Relaxed structures: Fm-3m NbN(100) on Fm-3m Cs2ZrCl6(100)

5 cells of NbN(100) on 1 of Cs2ZrCl6(100), with [031] along [011]; the film is strained by +4.8% and +4.8% in the plane and −1.6% along its normal. The learned potential PET-MAD placed the film on the substrate, for up to three pairs of terminations. DFT then relaxed up to 6 Å on each side of the interface, with the rest of the substrate held and the rest of the film rigid, and the same atoms of each slab alone.

The interface (24 Cl, 8 Cs, 30 N, 30 Nb and 4 Zr atoms), relaxed in r2SCAN+rVV10:
96
Lattice="7.2954 0 0 0 7.2954 0 0 0 48" pbc="T T F"
Cl 3.64 3.64 6.902
Cs 3.635 7.294 7.142
Cl 1.911 1.891 9.426
Cl 5.386 1.891 9.415
Zr 3.651 3.646 9.396
Cl 1.902 5.39 9.421
Cl 5.387 5.397 9.413
Cl 3.653 3.646 11.873
Cs 0.006 3.647 12
Cs 3.65 7.293 12.055
Cl 7.293 7.291 12.159
Zr 0 0 14.634
Cl 1.75 1.75 14.634
Cl 5.546 1.75 14.634
Cl 1.75 5.546 14.634
Cl 5.546 5.546 14.634
Cl 0 0 17.108
Cs 3.648 0 17.213
Cs 0 3.648 17.213
Cl 3.648 3.648 17.318
Cl 1.898 1.898 19.792
Cl 5.397 1.898 19.792
Zr 3.648 3.648 19.792
Cl 1.898 5.397 19.792
Cl 5.397 5.397 19.792
Cl 3.638 3.645 22.268
Cs 3.614 0.002 22.392
Cs 7.287 3.645 22.352
Cl 7.286 0.01 22.489
Cl 5.491 1.723 24.929
Cl 1.698 5.534 24.947
Cl 5.483 5.564 24.902
Zr 7.255 7.287 24.943
Cl 1.707 1.731 24.987
Cs 7.148 3.66 27.09
Cl 7.237 7.25 27.504
N 4.887 0.579 30.048
N 0.538 2.092 30.003
N 3.379 3.466 30.045
N 6.358 4.851 30.113
Nb 7.256 0.047 30.215
N 2.004 6.391 30.184
Nb 2.662 1.263 30.344
Nb 5.367 2.747 30.338
Nb 1.361 4.001 30.323
Nb 4.374 5.808 30.328
Nb 0.637 1.847 32.243
Nb 5.129 0.419 32.267
Nb 3.586 3.559 32.3
N 1.302 4.121 32.304
Nb 6.163 4.816 32.282
N 2.908 1.297 32.381
N 5.733 2.581 32.365
N 4.071 5.716 32.387
Nb 1.903 6.575 32.355
N 7.102 6.939 32.351
N 0.397 2.014 34.419
N 4.955 0.47 34.537
Nb 2.546 1.158 34.503
Nb 5.557 2.976 34.532
N 3.353 3.331 34.463
N 6.546 5.019 34.459
Nb 4.342 5.438 34.541
N 2.12 6.194 34.497
Nb 1.233 3.981 34.571
Nb 0.077 7.205 34.565
Nb 4.958 0.539 36.644
N 2.769 1.268 36.644
Nb 0.581 1.998 36.644
N 5.687 2.728 36.644
Nb 3.499 3.457 36.644
N 1.31 4.187 36.644
Nb 6.417 4.916 36.644
N 4.228 5.646 36.644
Nb 2.04 6.375 36.644
N 7.146 7.105 36.644
N 4.969 0.556 38.783
N 0.592 2.015 38.783
N 3.51 3.474 38.783
N 6.428 4.933 38.783
N 2.051 6.392 38.783
Nb 2.784 1.283 38.911
Nb 5.702 2.742 38.911
Nb 1.325 4.201 38.911
Nb 4.243 5.66 38.911
Nb 7.161 7.119 38.911
Nb 4.964 0.548 40.821
Nb 0.587 2.007 40.821
Nb 3.505 3.466 40.821
Nb 6.423 4.925 40.821
Nb 2.046 6.385 40.821
N 2.779 1.281 41.073
N 5.697 2.74 41.073
N 1.32 4.199 41.073
N 4.238 5.658 41.073
N 7.157 7.117 41.073

The strained slab of Fm-3m NbN(100) alone (30 N and 30 Nb atoms), relaxed in r2SCAN+rVV10:
60
Lattice="7.2954 0 0 0 7.2954 0 0 0 25.6" pbc="T T F"
N 0.517 1.956 7.234
N 6.383 4.87 7.236
N 4.93 0.394 7.273
N 3.555 3.416 7.346
N 1.994 6.308 7.384
Nb 5.636 2.428 7.547
Nb 1.098 4.285 7.528
Nb 4.452 5.639 7.524
Nb 2.597 1.412 7.558
Nb 7.148 7.032 7.575
Nb 4.857 0.647 9.506
Nb 0.705 2.094 9.489
Nb 3.562 3.215 9.537
Nb 6.555 4.993 9.493
N 4.284 5.639 9.511
N 2.711 1.087 9.614
N 5.822 2.782 9.574
N 1.447 4.117 9.604
Nb 1.82 6.259 9.578
N 7.082 7.255 9.623
N 5.106 0.421 11.673
Nb 5.433 2.59 11.744
N 3.405 3.594 11.706
N 6.403 4.737 11.658
N 2.225 6.455 11.718
Nb 7.264 6.879 11.738
Nb 2.976 1.355 11.781
N 0.643 1.973 11.771
Nb 1.234 4.413 11.799
Nb 4.451 5.657 11.803
Nb 4.915 0.517 13.872
N 2.727 1.247 13.872
Nb 0.538 1.977 13.872
N 5.645 2.706 13.872
Nb 3.456 3.436 13.872
N 1.268 4.165 13.872
Nb 6.375 4.895 13.872
N 4.186 5.624 13.872
Nb 1.997 6.354 13.872
N 7.104 7.083 13.872
N 4.926 0.535 16.012
N 0.549 1.994 16.012
N 3.467 3.453 16.012
N 6.386 4.912 16.012
N 2.008 6.371 16.012
Nb 2.742 1.261 16.139
Nb 5.66 2.72 16.139
Nb 1.283 4.179 16.139
Nb 4.201 5.639 16.139
Nb 7.119 7.098 16.139
Nb 4.922 0.527 18.05
Nb 0.544 1.986 18.05
Nb 3.463 3.445 18.05
Nb 6.381 4.904 18.05
Nb 2.004 6.363 18.05
N 2.737 1.259 18.301
N 5.655 2.718 18.301
N 1.278 4.177 18.301
N 4.196 5.637 18.301
N 7.114 7.096 18.301
